Relaxed structures: Hf5MoSi4

In Hf5MoSi4, a fraction x of the Hf atoms was replaced by Ti. Every composition used one cell of 10 atoms with 5 of these sites, and the atoms and the lattice relaxed.

Hf5MoSi4 (P4/m), relaxed in PBEsol (VASP):
{"group": "P4/m", "cell": {"a": 6.798, "c": 3.659}, "sites": [["Hf", "1a", 0, 0, 0], ["Hf", "4k", 0.1806, 0.3315, 0.5], ["Mo", "1c", 0.5, 0.5, 0], ["Si", "4j", 0.1267, 0.624, 0]]}

Hf5MoSi4 (P4/m), relaxed in mBEEF (VASP):
{"group": "P4/m", "cell": {"a": 6.773, "c": 3.671}, "sites": [["Hf", "1a", 0, 0, 0], ["Hf", "4k", 0.1822, 0.3313, 0.5], ["Mo", "1c", 0.5, 0.5, 0], ["Si", "4j", 0.1253, 0.6236, 0]]}

Hf4TiMoSi4 (P4/m), relaxed in PBEsol (VASP):
{"group": "P4/m", "cell": {"a": 6.688, "c": 3.693}, "sites": [["Hf", "4k", 0.1787, 0.3299, 0.5], ["Mo", "1c", 0.5, 0.5, 0], ["Si", "4j", 0.1253, 0.6288, 0], ["Ti", "1a", 0, 0, 0]]}

Hf4TiMoSi4 (P4/m), relaxed in mBEEF (VASP):
{"group": "P4/m", "cell": {"a": 6.672, "c": 3.699}, "sites": [["Hf", "4k", 0.1804, 0.3299, 0.5], ["Mo", "1c", 0.5, 0.5, 0], ["Si", "4j", 0.1242, 0.628, 0], ["Ti", "1a", 0, 0, 0]]}

Hf2Ti3MoSi4 (Pm), relaxed in PBEsol (VASP):
{"group": "Pm", "cell": {"a": 6.697, "b": 3.451, "c": 6.729, "beta": 90.67}, "sites": [["Hf", "1a", 0.9985, 0, 0.0014], ["Hf", "1b", 0.1824, 0.5, 0.3341], ["Mo", "1a", 0.5002, 0, 0.5011], ["Si", "1a", 0.1246, 0, 0.6325], ["Si", "1a", 0.3834, 0, 0.1208], ["Si", "1a", 0.6246, 0, 0.8683], ["Si", "1a", 0.8651, 0, 0.3788], ["Ti", "1b", 0.3339, 0.5, 0.8218], ["Ti", "1b", 0.669, 0.5, 0.1748], ["Ti", "1b", 0.8182, 0.5, 0.6664]]}

Hf2Ti3MoSi4 (Pm), relaxed in mBEEF (VASP):
{"group": "Pm", "cell": {"a": 6.664, "b": 3.5, "c": 6.7, "beta": 90.68}, "sites": [["Hf", "1a", 0.9988, 0, 0.0011], ["Hf", "1b", 0.1839, 0.5, 0.3341], ["Mo", "1a", 0.5004, 0, 0.5011], ["Si", "1a", 0.1239, 0, 0.6311], ["Si", "1a", 0.3835, 0, 0.1213], ["Si", "1a", 0.6239, 0, 0.87], ["Si", "1a", 0.8675, 0, 0.3784], ["Ti", "1b", 0.3324, 0.5, 0.8221], ["Ti", "1b", 0.6703, 0.5, 0.1754], ["Ti", "1b", 0.8154, 0.5, 0.6655]]}

HfTi4MoSi4 (P4/m), relaxed in PBEsol (VASP):
{"group": "P4/m", "cell": {"a": 6.68, "c": 3.37}, "sites": [["Hf", "1a", 0, 0, 0], ["Mo", "1c", 0.5, 0.5, 0], ["Si", "4j", 0.1283, 0.6235, 0], ["Ti", "4k", 0.1792, 0.3335, 0.5]]}

HfTi4MoSi4 (P4/m), relaxed in mBEEF (VASP):
{"group": "P4/m", "cell": {"a": 6.644, "c": 3.43}, "sites": [["Hf", "1a", 0, 0, 0], ["Mo", "1c", 0.5, 0.5, 0], ["Si", "4j", 0.1271, 0.6232, 0], ["Ti", "4k", 0.1806, 0.3335, 0.5]]}

Ti5MoSi4 (P4/m), relaxed in PBEsol (VASP):
{"group": "P4/m", "cell": {"a": 6.569, "c": 3.385}, "sites": [["Mo", "1c", 0.5, 0.5, 0], ["Si", "4j", 0.1259, 0.6296, 0], ["Ti", "1a", 0, 0, 0], ["Ti", "4k", 0.1772, 0.3329, 0.5]]}

Ti5MoSi4 (P4/m), relaxed in mBEEF (VASP):
{"group": "P4/m", "cell": {"a": 6.543, "c": 3.445}, "sites": [["Mo", "1c", 0.5, 0.5, 0], ["Si", "4j", 0.1247, 0.629, 0], ["Ti", "1a", 0, 0, 0], ["Ti", "4k", 0.1795, 0.3332, 0.5]]}
